Relaxed structures from a DFT study of these cases:
- MoOCl4 adsorbed on a full inhibitor layer of 3-hexyne (bound by hexyne → C6H9* + ½ H2; 3.3 per nm²) on bare Mo(110)
- the reaction MoOCl4 → MoCl4* + O* at a full inhibitor layer of 3-hexyne (bound by hexyne → C6H9* + ½ H2; 3.3 per nm²) on bare Mo(110)
- the reaction MoOCl4 → MoOCl3* + Cl* at a full inhibitor layer of 3-hexyne (bound by hexyne → C6H9* + ½ H2; 3.3 per nm²) on bare Mo(110)
- MoOCl4 adsorbed on a full inhibitor layer of 3-hexyne (bound by hexyne → C6H9* + ½ H2; 3.3 per nm²), less one molecule per cell, on bare Mo(110)
- the reaction MoOCl4 → MoOCl3* + Cl* at a full inhibitor layer of 3-hexyne (bound by hexyne → C6H9* + ½ H2; 3.3 per nm²), less one molecule per cell, on bare Mo(110)

They can include metastable forms and reference structures, such as a clean host or a free molecule. Learned potentials proposed many of the starting structures, and made any amorphous part.

A slab (C30Cl4H45Mo89O), relaxed in r2SCAN+rVV10 with the first 44 atoms held:
169
Lattice="12.9631 0 0 -6.1003 11.8623 0 0 0 27.5" pbc="T T F"
Mo 6.482 0 6
Mo 9.15 0.539 6
Mo 11.819 1.078 6
Mo 1.525 1.618 6
Mo 4.194 2.157 6
Mo 6.863 2.696 6
Mo 9.532 3.235 6
Mo -0.762 3.774 6
Mo 1.906 4.314 6
Mo 4.575 4.853 6
Mo 7.244 5.392 6
Mo -3.05 5.931 6
Mo -0.381 6.47 6
Mo 2.288 7.01 6
Mo 4.957 7.549 6
Mo 7.625 8.088 6
Mo -2.669 8.627 6
Mo 0 9.166 6
Mo 2.669 9.706 6
Mo 5.338 10.245 6
Mo -4.957 10.784 6
Mo -2.288 11.323 6
Mo 0 0 8.223
Mo 2.669 0.539 8.223
Mo 5.338 1.078 8.223
Mo 8.007 1.618 8.223
Mo 10.676 2.157 8.223
Mo 0.381 2.696 8.223
Mo 3.05 3.235 8.223
Mo 5.719 3.774 8.223
Mo 8.388 4.314 8.223
Mo -1.906 4.853 8.223
Mo 0.763 5.392 8.223
Mo 3.431 5.931 8.223
Mo 6.1 6.47 8.223
Mo 8.769 7.01 8.223
Mo -1.525 7.549 8.223
Mo 1.144 8.088 8.223
Mo 3.813 8.627 8.223
Mo 6.482 9.166 8.223
Mo -3.813 9.706 8.223
Mo -1.144 10.245 8.223
Mo 1.525 10.784 8.223
Mo 4.194 11.323 8.223
Mo 9.141 0.515 10.448
Mo 11.822 1.062 10.411
Mo 6.863 2.703 10.414
Mo 1.897 4.331 10.425
Mo -0.385 6.461 10.445
Mo 7.626 8.062 10.438
Mo -2.707 8.643 10.398
Mo 0.039 9.19 10.429
Mo 6.494 0.012 10.462
Mo 1.52 1.62 10.485
Mo 4.186 2.163 10.455
Mo 9.53 3.227 10.47
Mo -0.745 3.762 10.467
Mo 4.565 4.858 10.476
Mo 7.237 5.408 10.475
Mo 9.912 5.921 10.474
Mo 2.271 7.011 10.466
Mo 4.95 7.546 10.49
Mo 2.685 9.703 10.47
Mo 5.354 10.246 10.488
Mo -4.955 10.788 10.496
Mo -2.283 11.357 10.452
Mo -1.525 7.689 12.468
Mo -3.854 9.678 12.538
Mo -1.227 10.185 12.544
Mo 10.71 2.144 12.607
Mo 0.378 2.693 12.591
Mo 5.736 3.748 12.618
Mo 8.393 4.243 12.642
Mo 6.495 9.115 12.638
Mo 4.217 11.29 12.631
Mo 0.076 0.025 12.726
Mo 2.786 0.509 12.744
Mo 5.405 1.14 12.652
Mo 8.044 1.587 12.654
Mo 3.03 3.197 12.652
Mo 0.654 5.503 12.696
Mo 3.461 5.921 12.652
Mo 6.122 6.435 12.666
Mo 8.821 6.962 12.692
Mo 1.22 8.131 12.653
Mo 3.795 8.641 12.671
Mo -1.964 4.801 12.773
Mo 1.414 10.778 12.803
C -0.946 6.332 14.02
C 9.091 2.69 14.134
C 4.056 4.35 14.15
C -2.374 6.506 14.07
C 5.1 5.302 14.217
C 4.874 9.692 14.221
C 5.721 10.823 14.154
C -0.263 11.441 14.159
C -1.663 11.678 14.166
C 10.122 3.626 14.327
C 0.357 6.656 14.599
H 0.534 7.779 14.564
H 8.63 7.088 14.82
C 8.346 1.746 14.911
C 3.477 3.253 14.877
C 0.741 10.806 14.959
C 6.691 11.443 14.992
H 2.597 0.392 15.117
H 4.225 2.56 15.248
H 1.445 3.867 15.234
C -3.294 6.84 15.208
H 1.578 11.455 15.212
H 12.552 0.584 15.332
H 8.965 0.955 15.336
H 6.651 2.999 15.375
H 6.2 6.749 15.362
H 3.627 8.398 15.398
H -2.542 8.835 15.368
C -2.574 11.695 15.374
C 5.727 5.764 15.521
H 7.904 9.73 15.51
H -2.922 10.677 15.547
H -0.605 2.584 15.636
C 4.43 9.135 15.565
C 2.246 3.324 15.739
C 7.244 2.203 15.833
C 10.59 3.813 15.767
H 6.562 5.099 15.763
H 9.47 5.967 15.834
H -0.443 9.206 15.801
H -1.803 4.734 15.876
H 1.882 2.318 15.962
C 0.742 6.235 16.002
C -2.826 8.017 16.036
H 5.26 8.568 16.001
C 0.455 9.781 16.02
C 7.432 10.595 15.988
H 6.572 1.381 16.084
H 1.825 6.206 16.13
H 1.292 9.087 16.129
H 10.924 1.707 16.195
C 11.455 2.66 16.25
H 0.345 5.248 16.236
H 3.112 10.748 16.155
H 9.716 3.903 16.421
H 3.895 6.427 16.479
H -4.77 11.154 16.529
H -1.956 7.737 16.632
C 3.955 10.188 16.558
C 4.068 0.362 16.699
H 4.356 1.41 16.666
H 2.436 3.829 16.695
C 4.78 5.832 16.711
H 0.327 6.926 16.744
H -3.603 8.374 16.713
H 6.752 10.2 16.748
H 7.656 2.591 16.774
H 4.747 10.901 16.789
H 4.452 4.83 16.99
H 0.319 10.252 17
H -1.165 11.645 17.01
H -1.208 2.825 17.287
H 3.306 0.248 17.473
H 3.639 9.719 17.491
H 5.287 6.276 17.568
Cl 8.035 5.077 18.157
Cl 7.237 8.12 18.579
Cl -1.888 5.829 18.75
Mo 9.055 6.846 19.338
Cl -2.729 8.852 19.446
O 8.764 6.47 20.915

A slab (C30Cl4H45Mo89O, net moment 1 μB), relaxed in r2SCAN+rVV10 with the first 44 atoms held:
169
Lattice="12.9631 0 0 -6.1003 11.8623 0 0 0 27.5" pbc="T T F"
Mo 6.482 0 6
Mo 9.15 0.539 6
Mo 11.819 1.078 6
Mo 1.525 1.618 6
Mo 4.194 2.157 6
Mo 6.863 2.696 6
Mo 9.532 3.235 6
Mo -0.762 3.774 6
Mo 1.906 4.314 6
Mo 4.575 4.853 6
Mo 7.244 5.392 6
Mo -3.05 5.931 6
Mo -0.381 6.47 6
Mo 2.288 7.01 6
Mo 4.957 7.549 6
Mo 7.625 8.088 6
Mo -2.669 8.627 6
Mo 0 9.166 6
Mo 2.669 9.706 6
Mo 5.338 10.245 6
Mo -4.957 10.784 6
Mo -2.288 11.323 6
Mo 0 0 8.223
Mo 2.669 0.539 8.223
Mo 5.338 1.078 8.223
Mo 8.007 1.618 8.223
Mo 10.676 2.157 8.223
Mo 0.381 2.696 8.223
Mo 3.05 3.235 8.223
Mo 5.719 3.774 8.223
Mo 8.388 4.314 8.223
Mo -1.906 4.853 8.223
Mo 0.763 5.392 8.223
Mo 3.431 5.931 8.223
Mo 6.1 6.47 8.223
Mo 8.769 7.01 8.223
Mo -1.525 7.549 8.223
Mo 1.144 8.088 8.223
Mo 3.813 8.627 8.223
Mo 6.482 9.166 8.223
Mo -3.813 9.706 8.223
Mo -1.144 10.245 8.223
Mo 1.525 10.784 8.223
Mo 4.194 11.323 8.223
Mo 9.141 0.514 10.447
Mo 11.822 1.062 10.41
Mo 6.862 2.703 10.414
Mo 1.896 4.331 10.424
Mo -0.385 6.462 10.444
Mo 7.626 8.062 10.439
Mo -2.708 8.644 10.398
Mo 0.04 9.189 10.429
Mo 6.493 0.011 10.463
Mo 1.52 1.62 10.485
Mo 4.186 2.162 10.455
Mo 9.53 3.227 10.47
Mo -0.746 3.762 10.466
Mo 4.565 4.857 10.477
Mo 7.236 5.408 10.476
Mo 9.911 5.921 10.475
Mo 2.271 7.011 10.465
Mo 4.95 7.546 10.491
Mo 2.685 9.702 10.47
Mo 5.355 10.246 10.489
Mo -4.955 10.789 10.497
Mo -2.284 11.356 10.453
Mo -1.525 7.689 12.465
Mo -3.854 9.678 12.539
Mo -1.226 10.184 12.545
Mo 10.709 2.143 12.606
Mo 0.377 2.693 12.592
Mo 5.736 3.746 12.618
Mo 8.393 4.242 12.643
Mo 6.496 9.116 12.639
Mo 4.216 11.291 12.63
Mo 0.075 0.027 12.723
Mo 2.787 0.508 12.746
Mo 5.404 1.14 12.653
Mo 8.042 1.586 12.652
Mo 3.029 3.196 12.65
Mo 0.654 5.503 12.695
Mo 3.46 5.92 12.652
Mo 6.121 6.435 12.668
Mo 8.821 6.962 12.694
Mo 1.22 8.131 12.653
Mo 3.795 8.641 12.673
Mo -1.965 4.8 12.772
Mo 1.414 10.778 12.804
C -0.946 6.334 14.017
C 9.09 2.688 14.133
C 4.054 4.348 14.149
C -2.374 6.503 14.067
C 5.097 5.3 14.215
C 4.875 9.693 14.22
C 5.719 10.827 14.154
C -0.264 11.443 14.161
C -1.665 11.675 14.167
C 10.121 3.625 14.325
C 0.355 6.658 14.597
H 0.53 7.782 14.563
H 8.626 7.081 14.813
C 8.345 1.744 14.91
C 3.475 3.253 14.876
C 0.736 10.804 14.961
C 6.688 11.447 14.99
H 2.595 0.397 15.115
H 4.222 2.559 15.249
H 1.442 3.867 15.231
C -3.294 6.846 15.202
H 1.582 11.445 15.207
H 12.553 0.593 15.321
H 8.964 0.951 15.333
H -2.542 8.844 15.331
H 6.651 2.996 15.374
H 6.199 6.75 15.356
H 3.633 8.394 15.395
C -2.577 11.696 15.373
C 5.725 5.765 15.517
H 7.899 9.736 15.515
H -2.929 10.68 15.547
H -0.602 2.586 15.635
C 4.434 9.134 15.563
C 2.243 3.325 15.736
C 7.244 2.199 15.831
C 10.592 3.815 15.762
H 6.561 5.103 15.762
H 9.474 5.982 15.841
H -0.449 9.206 15.804
H -1.8 4.735 15.868
H 1.879 2.319 15.961
C 0.737 6.237 16.001
C -2.829 8.037 16.01
H 5.265 8.569 15.999
C 0.45 9.78 16.022
C 7.429 10.604 15.988
H 6.573 1.377 16.083
H 1.819 6.21 16.132
H 1.287 9.087 16.132
H 10.925 1.709 16.195
C 11.456 2.663 16.248
H 0.339 5.251 16.234
H 3.109 10.74 16.157
H 9.721 3.911 16.418
H 3.893 6.428 16.477
H -4.773 11.164 16.528
H -1.965 7.763 16.617
C 3.955 10.183 16.558
C 4.064 0.362 16.699
H 4.358 1.408 16.667
H 2.433 3.831 16.691
C 4.78 5.834 16.707
H 0.317 6.925 16.742
H -3.607 8.402 16.681
H 7.655 2.589 16.77
H 6.75 10.212 16.751
H 4.745 10.899 16.788
H 4.455 4.832 16.989
H 0.313 10.251 17.002
H -1.173 11.639 17.012
H -1.209 2.833 17.285
H 3.302 0.249 17.472
H 3.645 9.712 17.491
H 5.291 6.279 17.561
Cl 8.049 5.055 18.088
Cl 7.226 8.116 18.477
Cl -1.862 5.857 18.674
Mo 9.055 6.852 19.286
Cl -2.74 8.886 19.375
O 8.762 6.48 20.863

A slab (C30Cl4H45Mo89O), relaxed in r2SCAN+rVV10 with the first 44 atoms held:
169
Lattice="12.9631 0 0 -6.1003 11.8623 0 0 0 27.5" pbc="T T F"
Mo 6.482 0 6
Mo 9.15 0.539 6
Mo 11.819 1.078 6
Mo 1.525 1.618 6
Mo 4.194 2.157 6
Mo 6.863 2.696 6
Mo 9.532 3.235 6
Mo -0.762 3.774 6
Mo 1.906 4.314 6
Mo 4.575 4.853 6
Mo 7.244 5.392 6
Mo -3.05 5.931 6
Mo -0.381 6.47 6
Mo 2.288 7.01 6
Mo 4.957 7.549 6
Mo 7.625 8.088 6
Mo -2.669 8.627 6
Mo 0 9.166 6
Mo 2.669 9.706 6
Mo 5.338 10.245 6
Mo -4.957 10.784 6
Mo -2.288 11.323 6
Mo 0 0 8.223
Mo 2.669 0.539 8.223
Mo 5.338 1.078 8.223
Mo 8.007 1.618 8.223
Mo 10.676 2.157 8.223
Mo 0.381 2.696 8.223
Mo 3.05 3.235 8.223
Mo 5.719 3.774 8.223
Mo 8.388 4.314 8.223
Mo -1.906 4.853 8.223
Mo 0.763 5.392 8.223
Mo 3.431 5.931 8.223
Mo 6.1 6.47 8.223
Mo 8.769 7.01 8.223
Mo -1.525 7.549 8.223
Mo 1.144 8.088 8.223
Mo 3.813 8.627 8.223
Mo 6.482 9.166 8.223
Mo -3.813 9.706 8.223
Mo -1.144 10.245 8.223
Mo 1.525 10.784 8.223
Mo 4.194 11.323 8.223
Mo 9.137 0.527 10.44
Mo 11.824 1.067 10.416
Mo 4.195 2.162 10.437
Mo 6.861 2.71 10.418
Mo 1.902 4.334 10.403
Mo -0.38 6.461 10.438
Mo -2.711 8.635 10.402
Mo 0.036 9.182 10.427
Mo -2.294 11.346 10.448
Mo 6.493 0.011 10.462
Mo 1.513 1.613 10.466
Mo 9.538 3.236 10.481
Mo -0.744 3.76 10.475
Mo 4.576 4.866 10.487
Mo 7.24 5.41 10.484
Mo -3.026 5.917 10.471
Mo 2.285 7.013 10.45
Mo 4.967 7.563 10.512
Mo 7.624 8.057 10.461
Mo 2.686 9.706 10.459
Mo 5.34 10.265 10.463
Mo -4.969 10.78 10.492
Mo -1.545 7.654 12.52
Mo -3.814 9.719 12.537
Mo -1.218 10.171 12.534
Mo 5.395 1.14 12.644
Mo 8.04 1.601 12.648
Mo 10.715 2.174 12.613
Mo 0.378 2.694 12.595
Mo 3.024 3.184 12.582
Mo 5.741 3.761 12.65
Mo 8.423 4.266 12.64
Mo 0.69 5.485 12.633
Mo 1.228 8.13 12.62
Mo 4.208 11.301 12.598
Mo 0.072 0.021 12.721
Mo 2.783 0.502 12.719
Mo 3.488 5.908 12.661
Mo 6.09 6.39 12.75
Mo 8.828 6.978 12.677
Mo 3.787 8.647 12.661
Mo 6.505 9.131 12.703
Mo -1.938 4.847 12.838
Mo 1.414 10.795 12.802
C 9.096 2.686 14.121
C 3.975 4.267 14.144
C -0.742 6.284 14.09
C 5.703 10.863 14.149
C -0.275 11.471 14.126
C -1.692 11.644 14.142
C 4.813 9.768 14.197
C 10.098 3.651 14.341
C -2.093 6.648 14.322
C 5.009 5.213 14.357
C 0.617 6.649 14.518
H 0.689 7.785 14.532
Cl 7.305 7.65 14.579
C 3.353 3.122 14.786
C 8.298 1.783 14.896
C 0.708 10.851 14.963
C 6.609 11.564 14.999
H 1.268 3.631 15.096
H 2.545 0.058 15.17
H 4.095 2.42 15.153
H 12.371 0.69 15.293
H 8.863 0.955 15.321
H 3.561 8.436 15.335
H 6.753 3.204 15.355
C -2.545 11.528 15.393
H 1.461 11.526 15.353
H -0.504 9.174 15.514
C 4.355 9.182 15.519
C 2.075 3.075 15.586
H 2.342 5.953 15.636
H -3.107 8.017 15.6
H -2.709 10.459 15.576
H 1.746 2.037 15.683
C -2.674 7.014 15.679
H -4.943 10.052 15.684
C 7.221 2.324 15.802
C 10.486 3.851 15.799
C 5.433 5.533 15.795
C 1.287 6.187 15.798
H -0.793 2.516 15.925
H -1.821 4.708 15.882
H 6.519 5.42 15.862
H 9.441 6.359 15.899
C 0.323 9.759 15.92
H 6.44 1.584 15.99
H 5.248 6.594 15.972
H 5.187 8.626 15.959
H 1.162 9.089 16.118
H 3.006 10.761 16.124
C 7.369 10.835 16.076
H 0.796 5.299 16.19
H 10.63 1.735 16.322
C 11.203 2.659 16.415
H 9.58 4.08 16.372
C 3.859 10.214 16.522
H 2.186 3.485 16.599
H 1.23 6.954 16.577
C 4.055 0.299 16.691
H 3.983 1.384 16.692
H -0.896 7.69 16.747
H -4.982 11.517 16.667
H 7.63 2.625 16.776
H 4.964 3.676 16.85
H 6.684 10.344 16.777
H 4.641 10.938 16.757
H 5.093 0.034 16.882
C 4.791 4.75 16.931
C -1.728 7.004 16.877
H 0.004 10.154 16.891
H 3.716 4.92 16.988
H -1.314 6.018 17.084
H 11.389 2.837 17.477
H 3.558 9.725 17.451
H -2.645 11.788 17.524
H -2.286 7.317 17.76
H 5.231 5.084 17.873
O 5.835 7.978 18.142
Cl 8.133 5.797 18.312
Cl -4.118 9.111 18.652
Mo 7.125 7.679 19.157
Cl 6.87 7.424 21.396

A slab (C30Cl4H45Mo89O, net moment 1.5 μB), relaxed in r2SCAN+rVV10 with the first 44 atoms held:
169
Lattice="12.9631 0 0 -6.1003 11.8623 0 0 0 27.5" pbc="T T F"
Mo 6.482 0 6
Mo 9.15 0.539 6
Mo 11.819 1.078 6
Mo 1.525 1.618 6
Mo 4.194 2.157 6
Mo 6.863 2.696 6
Mo 9.532 3.235 6
Mo -0.762 3.774 6
Mo 1.906 4.314 6
Mo 4.575 4.853 6
Mo 7.244 5.392 6
Mo -3.05 5.931 6
Mo -0.381 6.47 6
Mo 2.288 7.01 6
Mo 4.957 7.549 6
Mo 7.625 8.088 6
Mo -2.669 8.627 6
Mo 0 9.166 6
Mo 2.669 9.706 6
Mo 5.338 10.245 6
Mo -4.957 10.784 6
Mo -2.288 11.323 6
Mo 0 0 8.223
Mo 2.669 0.539 8.223
Mo 5.338 1.078 8.223
Mo 8.007 1.618 8.223
Mo 10.676 2.157 8.223
Mo 0.381 2.696 8.223
Mo 3.05 3.235 8.223
Mo 5.719 3.774 8.223
Mo 8.388 4.314 8.223
Mo -1.906 4.853 8.223
Mo 0.763 5.392 8.223
Mo 3.431 5.931 8.223
Mo 6.1 6.47 8.223
Mo 8.769 7.01 8.223
Mo -1.525 7.549 8.223
Mo 1.144 8.088 8.223
Mo 3.813 8.627 8.223
Mo 6.482 9.166 8.223
Mo -3.813 9.706 8.223
Mo -1.144 10.245 8.223
Mo 1.525 10.784 8.223
Mo 4.194 11.323 8.223
Mo 9.137 0.526 10.439
Mo 11.825 1.066 10.415
Mo 4.195 2.162 10.437
Mo 6.861 2.709 10.418
Mo 1.901 4.334 10.404
Mo -0.38 6.461 10.439
Mo -2.71 8.634 10.406
Mo 0.038 9.183 10.425
Mo -2.293 11.347 10.447
Mo 6.493 0.011 10.46
Mo 1.514 1.613 10.466
Mo 9.539 3.235 10.48
Mo -0.744 3.759 10.473
Mo 4.577 4.865 10.486
Mo 7.242 5.411 10.489
Mo -3.026 5.916 10.475
Mo 2.286 7.012 10.451
Mo 4.966 7.562 10.513
Mo 7.623 8.056 10.461
Mo 2.687 9.705 10.458
Mo 5.341 10.265 10.464
Mo -4.967 10.779 10.493
Mo -1.539 7.665 12.513
Mo -3.812 9.719 12.537
Mo -1.216 10.176 12.532
Mo 5.394 1.142 12.645
Mo 8.038 1.599 12.647
Mo 10.716 2.172 12.611
Mo 0.375 2.697 12.595
Mo 3.023 3.184 12.58
Mo 8.418 4.258 12.643
Mo 0.681 5.492 12.634
Mo 1.229 8.133 12.623
Mo 4.208 11.298 12.597
Mo 0.073 0.021 12.719
Mo 2.782 0.505 12.721
Mo 5.742 3.759 12.652
Mo 3.487 5.907 12.66
Mo 6.091 6.387 12.749
Mo 8.851 6.968 12.694
Mo 3.787 8.646 12.661
Mo 6.511 9.128 12.7
Mo -1.949 4.845 12.843
Mo 1.413 10.795 12.803
C 9.098 2.674 14.122
C 3.97 4.269 14.144
C -0.769 6.294 14.075
C 5.703 10.865 14.148
C -0.277 11.475 14.128
C -1.694 11.644 14.141
C 4.816 9.767 14.195
C 10.098 3.64 14.342
C -2.136 6.631 14.301
C 5.006 5.214 14.357
C 0.586 6.656 14.518
H 0.668 7.79 14.535
Cl 7.299 7.648 14.574
C 3.351 3.123 14.785
C 8.3 1.773 14.898
C 0.702 10.849 14.965
C 6.608 11.565 14.997
H 1.261 3.624 15.078
H 2.538 0.057 15.161
H 4.093 2.425 15.158
H 12.375 0.695 15.281
H 8.864 0.94 15.317
H 3.573 8.426 15.335
H 1.465 11.517 15.348
H 6.781 3.214 15.377
C -2.552 11.528 15.388
H -0.52 9.182 15.523
C 4.36 9.179 15.517
C 2.068 3.074 15.576
H 2.308 5.957 15.637
H -3.14 7.997 15.598
H -2.718 10.46 15.571
H 1.743 2.034 15.676
C -2.702 6.995 15.67
H -4.956 10.047 15.691
C 7.228 2.315 15.808
C 10.488 3.84 15.799
C 5.426 5.536 15.795
C 1.25 6.181 15.797
H -0.788 2.51 15.933
H -1.82 4.698 15.881
H 6.512 5.424 15.866
H 9.419 6.335 15.897
C 0.312 9.762 15.925
H 6.431 1.588 15.976
H 5.241 6.597 15.97
H 5.196 8.631 15.96
H 1.147 9.087 16.123
H 2.985 10.73 16.136
C 7.365 10.84 16.077
H 0.763 5.283 16.172
H 10.635 1.723 16.321
C 11.205 2.649 16.417
H 9.582 4.069 16.372
C 3.858 10.207 16.521
H 2.169 3.489 16.588
H 1.183 6.935 16.586
C 4.043 0.3 16.688
H 3.954 1.384 16.695
H -0.93 7.697 16.728
H 4.626 10.95 16.737
H -4.978 11.522 16.66
H 7.638 2.586 16.791
H 6.678 10.364 16.786
H 5.086 0.05 16.874
H 4.961 3.683 16.857
C 4.78 4.755 16.93
C -1.746 6.991 16.859
H -0.001 10.162 16.896
H 3.704 4.92 16.977
H -1.309 6.014 17.054
H 11.384 2.827 17.48
H 3.588 9.717 17.458
H -2.647 11.775 17.521
H -2.3 7.285 17.749
H 5.208 5.099 17.873
O 5.867 8.012 18.108
Cl 8.18 5.684 18.355
Cl -4.033 9.175 18.629
Mo 7.228 7.673 19.034
Cl 6.912 7.502 21.282

A slab (C30Cl4H45Mo89O), relaxed in r2SCAN+rVV10 with the first 44 atoms held:
169
Lattice="12.9631 0 0 -6.1003 11.8623 0 0 0 27.5" pbc="T T F"
Mo 6.482 0 6
Mo 9.15 0.539 6
Mo 11.819 1.078 6
Mo 1.525 1.618 6
Mo 4.194 2.157 6
Mo 6.863 2.696 6
Mo 9.532 3.235 6
Mo -0.762 3.774 6
Mo 1.906 4.314 6
Mo 4.575 4.853 6
Mo 7.244 5.392 6
Mo -3.05 5.931 6
Mo -0.381 6.47 6
Mo 2.288 7.01 6
Mo 4.957 7.549 6
Mo 7.625 8.088 6
Mo -2.669 8.627 6
Mo 0 9.166 6
Mo 2.669 9.706 6
Mo 5.338 10.245 6
Mo -4.957 10.784 6
Mo -2.288 11.323 6
Mo 0 0 8.223
Mo 2.669 0.539 8.223
Mo 5.338 1.078 8.223
Mo 8.007 1.618 8.223
Mo 10.676 2.157 8.223
Mo 0.381 2.696 8.223
Mo 3.05 3.235 8.223
Mo 5.719 3.774 8.223
Mo 8.388 4.314 8.223
Mo -1.906 4.853 8.223
Mo 0.763 5.392 8.223
Mo 3.431 5.931 8.223
Mo 6.1 6.47 8.223
Mo 8.769 7.01 8.223
Mo -1.525 7.549 8.223
Mo 1.144 8.088 8.223
Mo 3.813 8.627 8.223
Mo 6.482 9.166 8.223
Mo -3.813 9.706 8.223
Mo -1.144 10.245 8.223
Mo 1.525 10.784 8.223
Mo 4.194 11.323 8.223
Mo 9.127 0.528 10.433
Mo 11.819 1.06 10.42
Mo 4.192 2.152 10.43
Mo 6.869 2.711 10.427
Mo 1.906 4.327 10.396
Mo -0.38 6.463 10.439
Mo 2.283 7.02 10.44
Mo -2.697 8.645 10.389
Mo 0.03 9.18 10.431
Mo 6.487 0.003 10.464
Mo 1.511 1.609 10.461
Mo 9.542 3.232 10.473
Mo -0.749 3.762 10.469
Mo 4.568 4.866 10.482
Mo 7.234 5.405 10.484
Mo -3.04 5.914 10.514
Mo 4.952 7.565 10.493
Mo 7.624 8.069 10.481
Mo 2.687 9.713 10.456
Mo 5.344 10.252 10.469
Mo -4.971 10.776 10.498
Mo -2.306 11.334 10.46
Mo -1.239 10.132 12.543
Mo 5.386 1.121 12.645
Mo 10.677 2.193 12.594
Mo 0.381 2.695 12.584
Mo 3.006 3.167 12.592
Mo 5.675 3.685 12.616
Mo 0.737 5.454 12.608
Mo 3.495 5.904 12.647
Mo 8.827 7.038 12.632
Mo -1.53 7.604 12.561
Mo 1.243 8.13 12.595
Mo -3.834 9.685 12.613
Mo 4.159 11.312 12.585
Mo 0.038 0.054 12.682
Mo 2.758 0.49 12.715
Mo 8.035 1.627 12.651
Mo 8.384 4.295 12.726
Mo 6.12 6.36 12.747
Mo 3.828 8.637 12.666
Mo 6.473 9.137 12.737
Mo -1.887 4.833 12.835
Mo 1.4 10.789 12.808
O 7.773 5.879 13.869
C 3.984 4.267 14.135
C -0.573 6.228 14.124
C -0.311 11.445 14.127
C -1.728 11.629 14.127
C 9.083 2.703 14.163
C 4.816 9.824 14.215
C 5.614 10.988 14.174
C 5.016 5.217 14.298
C 10.156 3.596 14.357
C -1.871 6.634 14.411
C 0.797 6.645 14.483
H 0.777 7.784 14.504
C 3.343 3.153 14.802
C 8.267 1.789 14.905
Cl 7.91 8.666 14.863
C 12.498 0.015 14.966
H 12.084 1.023 14.981
C 0.667 10.83 14.971
H 2.511 0.201 15.101
H 4.081 2.442 15.158
H 1.279 3.706 15.189
H 3.488 8.472 15.223
H 8.821 0.96 15.341
H 6.603 3.108 15.257
H 1.407 11.514 15.372
C -2.616 11.591 15.355
H 2.565 5.9 15.502
H -0.52 9.122 15.511
C 4.279 9.203 15.483
H -2.875 10.545 15.558
C 2.098 3.148 15.652
H -1.28 4.16 15.714
H 6.602 5.292 15.698
C 5.55 5.588 15.68
C 1.559 6.248 15.735
H -2.542 8.141 15.718
H 1.76 2.118 15.776
C 7.146 2.309 15.768
C 10.649 3.817 15.781
H 5.564 6.683 15.76
C -2.36 7.061 15.771
H -3.35 6.579 15.922
H 5.077 8.612 15.939
C 0.291 9.727 15.921
H 6.435 1.518 16.014
H 1.144 9.077 16.125
H 2.963 10.81 16.064
H -4.985 10.874 16.091
H 10.073 4.644 16.2
C -5.83 11.538 16.234
H 1.044 5.459 16.277
H 10.976 1.728 16.356
H 1.658 7.094 16.422
C 3.74 10.191 16.506
H 4.23 1.399 16.574
C 3.996 0.341 16.657
H 0.644 0.587 16.706
H 7.519 2.727 16.714
H 2.269 3.565 16.654
C 10.573 2.654 16.768
H 4.878 3.913 16.886
C 4.853 5.004 16.901
H -0.542 7.389 16.893
H -0.041 10.113 16.891
H 4.529 10.847 16.868
H 3.813 5.318 16.979
H -1.142 5.738 17.006
C -1.442 6.782 16.957
H 6.481 11.046 16.963
H -1.208 11.689 16.998
H 9.554 2.459 17.096
Mo 8.067 7.831 17.068
H 3.233 0.224 17.428
H 3.323 9.665 17.366
H 11.158 2.906 17.656
H 5.373 5.341 17.799
Cl 8.254 5.7 17.883
H -1.944 7.033 17.889
Cl -3.483 9.315 18.061
Cl 6.182 8.411 18.208
